Relaxed surfaces of GdCu (Pm-3m)

Miller indices refer to the conventional cell with roughly a = 3.5 Å. A slab's termination, or an adsorbate's site, needn't be the most stable one. Unless it was free, the lattice is the bulk crystal's, which may come from another functional.

A (100) slab with N added as an adsorbate (6 Cu, 6 Gd and 1 N atoms, net moment 0.2 μB), relaxed in RPBE with the first 9 atoms held:
13
Lattice="5.0353 0 0 0 5.0353 0 0 0 26.096" pbc="T T F"
Gd 2.518 2.518 6.737
Cu 2.518 0 8.405
Cu 0 2.518 8.405
Gd 0 0 10.019
Gd 2.518 2.518 10.019
Cu 2.518 0 11.798
Cu 0 2.518 11.798
Gd 0 0 13.577
Gd 2.518 2.518 13.577
N 1.2 1.2 15.18
Cu 4.933 2.785 15.316
Cu 2.785 4.933 15.316
Gd 0.346 0.346 16.92

A (100) slab (6 Cu and 6 Gd atoms), relaxed in RPBE with the first 9 atoms held:
12
Lattice="5.0353 0 0 0 5.0353 0 0 0 26.096" pbc="T T F"
Gd 2.518 2.518 6.737
Cu 2.518 0 8.405
Cu 0 2.518 8.405
Gd 0 0 10.019
Gd 2.518 2.518 10.019
Cu 2.518 0 11.798
Cu 0 2.518 11.798
Gd 0 0 13.577
Gd 2.518 2.518 13.577
Cu 2.515 0.001 15.189
Cu 0.001 2.515 15.189
Gd 5.033 5.033 16.861
